Relaxed structures: C2/m NbAs2(001) on R-3m Ba3P2O8(0001)

5 cells of NbAs2(001) on 3 of Ba3P2O8(0001), with [150] along [10-10]; the film is strained by +3.1% and −1.8% in the plane and −0.2% along its normal. The learned potential PET-MAD placed the film on the substrate, for up to three pairs of terminations. DFT then relaxed up to 6 Å on each side of the interface, with the rest of the substrate held and the rest of the film rigid, and the same atoms of each slab alone.

The interface (40 As, 27 Ba, 20 Nb, 72 O and 18 P atoms), relaxed in r2SCAN+rVV10:
177
Lattice="0 9.6562 0 -8.3626 -4.8281 0 0 0 48" pbc="T T F"
Ba -5.574 -0.001 7.403
Ba -8.362 4.827 7.403
Ba -2.787 4.827 7.403
O -6.828 -2.487 7.836
O -2.795 0.162 7.829
O -7.106 2.331 7.838
O -4.04 2.342 7.836
O -1.531 2.331 7.838
O -5.583 4.99 7.829
O -0.008 4.99 7.829
O -4.319 7.159 7.838
O -1.253 7.17 7.836
P -5.577 -3.219 8.373
P -2.789 1.609 8.373
P -0.002 6.437 8.373
Ba -2.787 -1.606 9.873
O -5.574 -0.002 9.928
O -2.79 1.602 9.915
Ba -5.574 3.222 9.873
Ba 0.001 3.222 9.873
O -2.787 4.827 9.928
O -5.578 6.43 9.915
O -0.003 6.43 9.915
O 0.001 9.655 9.928
P -5.575 0 11.467
P 0 0 11.467
P -2.787 4.828 11.467
O -6.835 -0.727 11.989
O -4.315 -0.727 11.989
O -1.26 -0.727 11.989
O -5.575 1.455 11.989
O 0 1.455 11.989
O -7.103 4.101 11.989
O -4.047 4.101 11.989
O -1.528 4.101 11.989
O -2.788 6.283 11.989
Ba -5.575 -3.219 12.529
Ba -2.788 1.609 12.529
Ba 0 6.438 12.529
Ba -2.788 -1.609 14.255
Ba -5.575 3.219 14.255
Ba 0 3.219 14.255
O -7.103 -4.101 14.795
O -5.575 -1.455 14.795
O -6.835 0.727 14.795
O -4.315 0.727 14.795
O -1.26 0.727 14.795
O -2.788 3.373 14.795
O -4.047 5.556 14.795
O -1.528 5.556 14.795
O 0 8.201 14.795
P -5.575 0 15.325
P 0 0 15.325
P -2.788 4.828 15.325
Ba -5.575 -3.219 16.876
O -2.788 -1.609 16.892
O -5.575 0 16.86
O 0 0 16.86
Ba -2.788 1.609 16.876
O -5.575 3.219 16.892
O 0 3.219 16.892
O -2.788 4.828 16.86
Ba 0 6.438 16.876
P -2.788 -1.609 18.426
P -5.575 3.219 18.426
P 0 3.219 18.426
O -7.103 -2.337 18.956
O -4.047 -2.337 18.956
O -2.788 -0.155 18.956
O -6.835 2.491 18.956
O -4.315 2.491 18.956
O -1.26 2.491 18.956
O -5.575 4.673 18.956
O 0 4.673 18.956
O -1.528 7.319 18.956
Ba -5.575 0 19.497
Ba 0 0 19.497
Ba -2.788 4.828 19.497
Ba -5.575 -3.219 21.222
Ba -2.788 1.609 21.222
Ba 0 6.438 21.222
O -4.33 3.942 21.625
O -1.535 8.756 21.628
O -7.103 -0.887 21.684
O -8.341 -3.08 21.808
O -6.859 3.941 21.762
O -1.256 3.959 21.817
O -2.799 6.564 21.755
O -4.068 -0.919 21.908
O -5.61 1.753 21.895
P -8.348 -1.611 22.289
P -5.561 3.257 22.279
P -2.74 8.026 22.282
O -2.521 1.724 23.727
O -8.209 -1.54 23.817
O -5.44 3.46 23.786
O -2.493 8.014 23.789
Ba -2.937 4.801 23.948
Ba -0.095 9.518 23.949
Ba -5.843 -0.169 23.951
O -7.909 1.931 24.513
O -5.035 6.624 24.513
P -2.8 1.581 25.231
O -4.119 0.818 25.473
O -1.652 0.805 25.905
O -2.905 2.971 25.881
O -6.877 5.486 25.857
O -1.449 5.735 25.867
P -5.569 6.255 25.914
P -0.128 6.48 25.916
Ba -3.035 -1.524 26.378
Ba -5.617 2.918 26.362
Ba -0.145 3.098 26.509
O -5.75 -2.064 26.697
O -7.42 0.822 26.695
O -4.485 5.418 26.685
O -0.3 7.837 26.687
As -4.646 0.462 28.848
Nb -3.87 4.871 28.804
Nb -0.46 8.597 28.826
Nb -5.683 -1.907 28.983
Nb -7.214 0.769 28.981
Nb -2.354 1.78 29.081
As -8.051 -3.422 29.211
As -1.351 4.293 29.229
As -6.245 3.376 29.39
As -2.935 7.283 29.393
As -5.208 5.918 30.846
As -1.838 0.069 30.913
As -3.591 3.094 30.898
As -0.204 6.898 30.853
As -6.883 -0.826 31.017
Nb -4.226 -1.266 31.427
Nb -5.938 1.692 31.427
Nb -0.918 2.617 31.403
Nb -7.583 4.522 31.419
Nb -2.598 5.536 31.425
As -7.675 -3.227 33.318
As -4.312 0.656 33.313
As -6.01 3.534 33.334
As -0.995 4.51 33.32
As -2.675 7.405 33.331
As -5.52 -1.962 33.69
As -7.193 0.934 33.69
As -2.175 1.9 33.69
As -3.848 4.797 33.69
As -0.503 8.659 33.69
Nb -5.59 -0.09 35.566
Nb -0.572 0.876 35.566
Nb -7.262 2.807 35.566
Nb -2.245 3.773 35.566
Nb -3.917 6.67 35.566
As -7.965 -1.458 36.118
As -2.948 -0.492 36.118
As -4.62 2.405 36.118
As -6.293 5.302 36.118
As -1.275 6.267 36.118
As -5.161 -1.773 37.697
As -6.834 1.124 37.697
As -1.816 2.089 37.697
As -3.489 4.986 37.697
As -0.144 8.849 37.697
Nb -7.545 -3.147 38.187
Nb -4.2 0.715 38.187
Nb -5.873 3.612 38.187
Nb -0.855 4.577 38.187
Nb -2.528 7.474 38.187
As -7.698 -1.303 40.227
As -2.68 -0.337 40.227
As -4.353 2.559 40.227
As -6.025 5.456 40.227
As -1.008 6.422 40.227
As -8.351 -3.613 40.651
As -5.006 0.249 40.651
As -6.679 3.146 40.651
As -1.661 4.112 40.651
As -3.334 7.009 40.651

The strained slab of C2/m NbAs2(001) alone (40 As and 20 Nb atoms), relaxed in r2SCAN+rVV10:
60
Lattice="0 9.6562 0 -8.3626 -4.8281 0 0 0 25.6" pbc="T T F"
As -5.341 -0.034 7.028
As -0.324 0.933 7.028
As -7.013 2.863 7.028
As -1.996 3.829 7.028
As -3.668 6.726 7.028
Nb -6.432 -2.594 7.378
Nb -8.104 0.304 7.378
Nb -3.087 1.269 7.378
Nb -4.76 4.166 7.378
Nb -1.414 8.028 7.378
As -6.895 -0.929 9.212
As -1.878 0.037 9.212
As -3.55 2.934 9.213
As -5.223 5.831 9.213
As -0.205 6.796 9.213
Nb -4.19 -1.3 9.316
Nb -5.863 1.597 9.316
Nb -0.845 2.563 9.316
Nb -7.535 4.494 9.316
Nb -2.518 5.46 9.316
As -7.7 -3.327 11.261
As -4.355 0.535 11.261
As -6.027 3.432 11.261
As -1.01 4.398 11.261
As -2.683 7.295 11.261
As -5.522 -2.061 11.652
As -7.194 0.836 11.652
As -2.177 1.802 11.652
As -3.849 4.699 11.652
As -0.504 8.561 11.652
Nb -5.591 -0.188 13.528
Nb -0.574 0.778 13.528
Nb -7.264 2.709 13.528
Nb -2.246 3.675 13.528
Nb -3.919 6.572 13.528
As -7.967 -1.556 14.08
As -2.949 -0.59 14.08
As -4.622 2.307 14.08
As -6.294 5.204 14.08
As -1.277 6.169 14.08
As -5.163 -1.872 15.66
As -6.835 1.025 15.66
As -1.818 1.991 15.66
As -3.49 4.888 15.66
As -0.145 8.75 15.66
Nb -7.547 -3.246 16.149
Nb -4.202 0.617 16.149
Nb -5.875 3.514 16.149
Nb -0.857 4.479 16.149
Nb -2.53 7.376 16.149
As -7.699 -1.401 18.19
As -2.682 -0.436 18.19
As -4.354 2.461 18.19
As -6.027 5.358 18.19
As -1.009 6.324 18.19
As -8.353 -3.712 18.613
As -5.008 0.151 18.613
As -6.68 3.048 18.613
As -1.663 4.013 18.613
As -3.335 6.91 18.613

The interface (40 As, 27 Ba, 20 Nb, 72 O and 18 P atoms), relaxed in r2SCAN+rVV10:
177
Lattice="0 9.6562 0 -8.3626 -4.8281 0 0 0 48" pbc="T T F"
Ba -5.574 -0.001 7.255
Ba -8.362 4.827 7.255
Ba -2.787 4.827 7.255
O -6.828 -2.487 7.688
O -2.795 0.162 7.681
O -7.106 2.331 7.689
O -4.04 2.342 7.688
O -1.531 2.331 7.689
O -5.583 4.99 7.681
O -0.008 4.99 7.681
O -4.319 7.159 7.689
O -1.253 7.17 7.688
P -5.577 -3.219 8.224
P -2.789 1.609 8.224
P -0.002 6.437 8.224
Ba -2.787 -1.606 9.725
Ba -5.574 3.222 9.725
Ba 0.001 3.222 9.725
O -5.574 -0.002 9.779
O -2.79 1.602 9.767
O -2.787 4.827 9.779
O -5.578 6.43 9.767
O -0.003 6.43 9.767
O 0.001 9.655 9.779
P -5.575 0 11.319
P 0 0 11.319
P -2.787 4.828 11.319
O -6.835 -0.727 11.841
O -4.315 -0.727 11.841
O -1.26 -0.727 11.841
O -5.575 1.455 11.841
O 0 1.455 11.841
O -7.103 4.101 11.841
O -4.047 4.101 11.841
O -1.528 4.101 11.841
O -2.788 6.283 11.841
Ba -5.575 -3.219 12.381
Ba -2.788 1.609 12.381
Ba 0 6.438 12.381
Ba -2.788 -1.609 14.107
Ba -5.575 3.219 14.107
Ba 0 3.219 14.107
O -7.103 -4.101 14.647
O -5.575 -1.455 14.647
O -6.835 0.727 14.647
O -4.315 0.727 14.647
O -1.26 0.727 14.647
O -2.788 3.373 14.647
O -4.047 5.556 14.647
O -1.528 5.556 14.647
O 0 8.201 14.647
P -5.575 0 15.177
P 0 0 15.177
P -2.788 4.828 15.177
Ba -5.575 -3.219 16.728
O -2.788 -1.609 16.744
O -5.575 0 16.712
O 0 0 16.712
Ba -2.788 1.609 16.728
O -5.575 3.219 16.744
O 0 3.219 16.744
O -2.788 4.828 16.712
Ba 0 6.438 16.728
P -2.788 -1.609 18.278
P -5.575 3.219 18.278
P 0 3.219 18.278
O -7.103 -2.337 18.808
O -4.047 -2.337 18.808
O -2.788 -0.155 18.808
O -6.835 2.491 18.808
O -4.315 2.491 18.808
O -1.26 2.491 18.808
O -5.575 4.673 18.808
O 0 4.673 18.808
O -1.528 7.319 18.808
Ba -5.575 0 19.349
Ba 0 0 19.349
Ba -2.788 4.828 19.349
Ba -5.575 -3.219 21.074
Ba -2.788 1.609 21.074
Ba 0 6.438 21.074
O -7.098 -0.881 21.622
O -4.051 -0.88 21.609
O -1.524 -0.878 21.623
O -5.575 1.761 21.616
O 0 1.76 21.606
O -6.837 3.948 21.616
O -4.312 3.948 21.63
O -1.262 3.947 21.604
O -2.787 6.59 21.605
P -2.79 -1.611 22.131
P -5.577 3.217 22.143
P -0.002 3.217 22.13
Ba -5.56 0.016 23.737
O -2.832 1.584 23.711
O -5.59 3.21 23.684
O -0.02 3.209 23.669
Ba -8.343 4.834 23.735
Ba -2.774 4.838 23.728
O -5.614 6.413 23.71
O -0.016 6.427 23.707
O -2.804 8.033 23.672
P -5.58 -3.222 25.253
P -8.36 1.611 25.25
P -2.793 1.607 25.254
O -6.824 -3.94 25.825
O -5.566 -1.767 25.773
O -7.101 0.889 25.784
O -4.037 0.889 25.829
O -1.525 0.892 25.772
O -8.357 3.064 25.781
O -2.784 3.066 25.768
O -4.312 5.713 25.771
O -1.25 5.717 25.802
Ba -5.578 3.219 26.222
Ba -0.008 3.224 26.189
Ba -2.786 8.036 26.193
As -6.401 -1.04 29.128
As -1.387 -0.08 29.127
As -8.103 1.836 29.1
As -3.085 2.805 29.116
As -4.758 5.699 29.114
As -4.078 -1.645 29.633
As -5.762 1.273 29.62
As -0.744 2.235 29.633
As -7.425 4.147 29.618
As -2.418 5.121 29.611
Nb -5.673 -0.625 31.577
Nb -0.652 0.335 31.576
Nb -7.354 2.263 31.573
Nb -2.335 3.237 31.575
Nb -4.002 6.123 31.575
As -6.652 -3.109 32.1
As -8.329 -0.213 32.102
As -3.307 0.754 32.1
As -4.987 3.647 32.104
As -1.639 7.51 32.102
As -4.357 -1.797 33.647
As -6.032 1.102 33.648
As -1.013 2.068 33.647
As -7.702 3.997 33.647
As -2.686 4.964 33.65
Nb -6.996 -1.374 34.195
Nb -1.978 -0.408 34.195
Nb -3.651 2.489 34.195
Nb -5.323 5.386 34.195
Nb -0.306 6.351 34.195
As -6.911 -3.274 36.073
As -3.566 0.588 36.073
As -5.238 3.485 36.073
As -0.221 4.451 36.073
As -1.893 7.348 36.073
As -5.728 -0.658 36.455
As -0.711 0.308 36.455
As -7.401 2.239 36.455
As -2.383 3.204 36.455
As -4.056 6.101 36.455
Nb -5.599 -2.515 38.393
Nb -7.271 0.381 38.393
Nb -2.254 1.347 38.393
Nb -3.926 4.244 38.393
Nb -0.582 8.107 38.393
As -8.312 -2.151 38.542
As -3.295 -1.186 38.542
As -4.967 1.711 38.542
As -6.64 4.608 38.542
As -1.622 5.574 38.542
Nb -7.684 -3.723 40.43
Nb -4.339 0.14 40.43
Nb -6.011 3.037 40.43
Nb -0.994 4.002 40.43
Nb -2.666 6.899 40.43
As -6.611 -1.165 40.738
As -1.594 -0.199 40.738
As -8.284 1.732 40.738
As -3.266 2.698 40.738
As -4.939 5.594 40.738

The strained slab of C2/m NbAs2(001) alone (40 As and 20 Nb atoms), relaxed in r2SCAN+rVV10:
60
Lattice="0 9.6562 0 -8.3626 -4.8281 0 0 0 25.6" pbc="T T F"
As -6.41 -1.061 6.969
As -1.393 -0.095 6.969
As -8.082 1.836 6.969
As -3.065 2.802 6.969
As -4.737 5.699 6.969
As -4.082 -1.646 7.501
As -5.754 1.251 7.501
As -0.736 2.217 7.501
As -7.426 4.148 7.501
As -2.409 5.113 7.501
Nb -5.698 -0.654 9.437
Nb -0.68 0.311 9.437
Nb -7.37 2.243 9.437
Nb -2.353 3.208 9.437
Nb -4.025 6.105 9.437
As -6.676 -3.135 9.981
As -8.348 -0.238 9.981
As -3.331 0.728 9.981
As -5.003 3.625 9.981
As -1.658 7.487 9.981
As -4.363 -1.81 11.51
As -6.036 1.087 11.51
As -1.018 2.053 11.51
As -7.708 3.984 11.51
As -2.691 4.95 11.51
Nb -7.002 -1.389 12.068
Nb -1.984 -0.423 12.068
Nb -3.657 2.474 12.068
Nb -5.329 5.371 12.068
Nb -0.312 6.336 12.068
As -6.916 -3.289 13.946
As -3.571 0.573 13.946
As -5.244 3.47 13.946
As -0.226 4.436 13.946
As -1.899 7.333 13.946
As -5.734 -0.673 14.328
As -0.717 0.293 14.328
As -7.407 2.224 14.328
As -2.389 3.189 14.328
As -4.062 6.086 14.328
Nb -5.605 -2.53 16.266
Nb -7.277 0.366 16.266
Nb -2.26 1.332 16.266
Nb -3.932 4.229 16.266
Nb -0.587 8.092 16.266
As -8.318 -2.166 16.415
As -3.3 -1.201 16.415
As -4.973 1.696 16.415
As -6.645 4.593 16.415
As -1.628 5.559 16.415
Nb -7.689 -3.738 18.303
Nb -4.344 0.125 18.303
Nb -6.017 3.022 18.303
Nb -0.999 3.987 18.303
Nb -2.672 6.884 18.303
As -6.617 -1.18 18.611
As -1.599 -0.214 18.611
As -8.29 1.717 18.611
As -3.272 2.683 18.611
As -4.944 5.579 18.611

The interface (40 As, 27 Ba, 20 Nb, 72 O and 18 P atoms), relaxed in r2SCAN+rVV10:
177
Lattice="0 9.6562 0 -8.3626 -4.8281 0 0 0 48" pbc="T T F"
Ba -5.574 -0.001 7.064
Ba -8.362 4.827 7.064
Ba -2.787 4.827 7.064
O -6.828 -2.487 7.497
O -2.795 0.162 7.49
O -7.106 2.331 7.499
O -4.04 2.342 7.497
O -1.531 2.331 7.499
O -5.583 4.99 7.49
O -0.008 4.99 7.49
O -4.319 7.159 7.499
O -1.253 7.17 7.497
P -5.577 -3.219 8.034
P -2.789 1.609 8.034
P -0.002 6.437 8.034
Ba -2.787 -1.606 9.534
Ba -5.574 3.222 9.534
Ba 0.001 3.222 9.534
O -5.574 -0.002 9.588
O -2.79 1.602 9.576
O -2.787 4.827 9.588
O -5.578 6.43 9.576
O -0.003 6.43 9.576
O 0.001 9.655 9.588
P -5.575 0 11.129
P 0 0 11.129
P -2.787 4.828 11.129
O -6.835 -0.727 11.65
O -4.315 -0.727 11.65
O -1.26 -0.727 11.65
O -5.575 1.455 11.65
O 0 1.455 11.65
O -7.103 4.101 11.65
O -4.047 4.101 11.65
O -1.528 4.101 11.65
O -2.788 6.283 11.65
Ba -5.575 -3.219 12.19
Ba -2.788 1.609 12.19
Ba 0 6.438 12.19
Ba -2.788 -1.609 13.916
Ba -5.575 3.219 13.916
Ba 0 3.219 13.916
O -7.103 -4.101 14.456
O -5.575 -1.455 14.456
O -6.835 0.727 14.456
O -4.315 0.727 14.456
O -1.26 0.727 14.456
O -2.788 3.373 14.456
O -4.047 5.556 14.456
O -1.528 5.556 14.456
O 0 8.201 14.456
P -5.575 0 14.986
P 0 0 14.986
P -2.788 4.828 14.986
Ba -5.575 -3.219 16.537
O -5.575 0 16.521
O 0 0 16.521
Ba -2.788 1.609 16.537
O -2.788 4.828 16.521
Ba 0 6.438 16.537
O -2.788 -1.609 16.553
O -5.575 3.219 16.553
O 0 3.219 16.553
P -2.788 -1.609 18.087
P -5.575 3.219 18.087
P 0 3.219 18.087
O -7.103 -2.337 18.617
O -4.047 -2.337 18.617
O -2.788 -0.155 18.617
O -6.835 2.491 18.617
O -4.315 2.491 18.617
O -1.26 2.491 18.617
O -5.575 4.673 18.617
O 0 4.673 18.617
O -1.528 7.319 18.617
Ba -5.575 0 19.158
Ba 0 0 19.158
Ba -2.788 4.828 19.158
Ba -5.575 -3.219 20.883
Ba -2.788 1.609 20.883
Ba 0 6.438 20.883
O -8.358 -3.067 21.421
O -7.095 -0.879 21.424
O -4.048 -0.879 21.432
O -1.524 -0.88 21.425
O -5.573 1.764 21.423
O -1.259 3.949 21.42
O -6.835 3.952 21.419
O -4.31 3.951 21.424
O -2.786 6.59 21.434
P -8.359 -1.609 21.943
P -5.574 3.223 21.943
P -2.785 -1.607 21.955
O -5.551 -3.196 23.523
O -2.778 -1.602 23.495
Ba -5.564 0.013 23.543
O -8.358 1.601 23.516
O -2.795 1.621 23.515
O -5.578 3.225 23.482
O 0.001 3.217 23.482
Ba -2.769 4.827 23.542
Ba -0.003 9.653 23.54
P -5.57 -3.215 25.063
P -2.787 1.608 25.058
P -0.001 6.44 25.06
O -6.823 -3.939 25.589
O -5.569 -1.764 25.608
O -7.105 0.887 25.598
O -4.038 0.884 25.602
O -1.526 0.885 25.584
O -8.36 3.065 25.587
O -2.785 3.06 25.599
O -4.312 5.714 25.6
O -1.253 5.717 25.602
Ba -8.342 -1.607 26.021
Ba -5.562 3.236 26.021
Ba -2.774 -1.602 26.052
As -5.422 -1.189 28.644
As -0.424 -0.241 28.644
As -3.756 5.552 28.635
As -7.094 1.674 28.673
As -2.092 2.68 28.676
Nb -7.521 -0.496 30.134
Nb -2.509 0.466 30.122
Nb -4.184 3.385 30.132
Nb -5.854 6.267 30.105
Nb -0.84 7.242 30.122
As -5.163 0.876 30.602
As -0.153 1.838 30.615
As -6.841 3.765 30.624
As -1.818 4.739 30.606
As -3.498 7.629 30.645
As -6.259 -1.688 32.172
As -1.242 -0.714 32.176
As -7.938 1.214 32.177
As -2.921 2.181 32.175
As -4.593 5.085 32.173
Nb -7.225 -4.166 32.77
Nb -3.878 -0.305 32.775
Nb -5.553 2.59 32.773
Nb -0.537 3.558 32.773
Nb -2.207 6.456 32.776
As -5.48 0.684 34.642
As -0.462 1.649 34.642
As -7.152 3.581 34.642
As -2.135 4.546 34.642
As -3.807 7.443 34.642
As -5.937 -3.403 35
As -7.609 -0.506 35
As -2.592 0.459 35
As -4.264 3.356 35
As -0.919 7.219 35
Nb -7.537 -2.41 36.867
Nb -2.52 -1.444 36.867
Nb -4.192 1.453 36.867
Nb -5.865 4.349 36.867
Nb -0.847 5.315 36.867
As -5.163 -1.038 37.437
As -0.145 -0.072 37.437
As -6.835 1.859 37.437
As -1.818 2.824 37.437
As -3.49 5.721 37.437
As -6.302 -3.632 39.028
As -7.974 -0.735 39.028
As -2.957 0.231 39.028
As -4.63 3.128 39.028
As -1.284 6.99 39.028
Nb -3.924 -2.256 39.521
Nb -5.596 0.641 39.521
Nb -0.579 1.606 39.521
Nb -7.269 3.537 39.521
Nb -2.251 4.503 39.521
As -6.025 -1.531 40.961
As -1.008 -0.565 40.961
As -7.698 1.366 40.961
As -2.68 2.332 40.961
As -4.353 5.228 40.961

The strained slab of C2/m NbAs2(001) alone (40 As and 20 Nb atoms), relaxed in r2SCAN+rVV10:
60
Lattice="0 9.6562 0 -8.3626 -4.8281 0 0 0 25.92" pbc="T T F"
As -5.323 -1.13 7.035
As -7.011 1.751 7.031
As -2.011 2.68 7.023
As -3.655 5.595 7.028
As -0.434 9.402 6.976
Nb -5.792 6.302 8.449
Nb -7.484 -0.462 8.463
Nb -2.507 0.471 8.46
Nb -4.148 3.392 8.463
Nb -0.824 7.25 8.461
As -0.107 1.861 8.905
As -6.804 3.799 8.931
As -5.145 0.896 8.972
As -1.788 4.753 8.955
As -3.474 7.643 9.01
As -6.237 -1.665 10.51
As -1.223 -0.699 10.513
As -7.91 1.231 10.515
As -2.897 2.199 10.512
As -4.566 5.096 10.513
Nb -7.202 -4.149 11.106
Nb -3.855 -0.288 11.123
Nb -5.531 2.611 11.113
Nb -0.51 3.569 11.107
Nb -2.182 6.469 11.12
As -5.457 0.698 12.984
As -0.439 1.664 12.984
As -7.129 3.595 12.984
As -2.112 4.561 12.984
As -3.784 7.458 12.984
As -5.914 -3.388 13.343
As -7.586 -0.491 13.343
As -2.569 0.474 13.343
As -4.241 3.371 13.343
As -0.896 7.234 13.343
Nb -7.514 -2.395 15.21
Nb -2.497 -1.429 15.21
Nb -4.169 1.467 15.21
Nb -5.842 4.364 15.21
Nb -0.824 5.33 15.21
As -5.14 -1.023 15.78
As -0.122 -0.058 15.78
As -6.812 1.874 15.78
As -1.795 2.839 15.78
As -3.467 5.736 15.78
As -6.279 -3.617 17.37
As -7.951 -0.72 17.37
As -2.934 0.246 17.37
As -4.606 3.142 17.37
As -1.261 7.005 17.37
Nb -3.901 -2.241 17.863
Nb -5.573 0.655 17.863
Nb -0.556 1.621 17.863
Nb -7.246 3.552 17.863
Nb -2.228 4.518 17.863
As -6.002 -1.516 19.303
As -0.985 -0.55 19.303
As -7.675 1.381 19.303
As -2.657 2.346 19.303
As -4.33 5.243 19.303
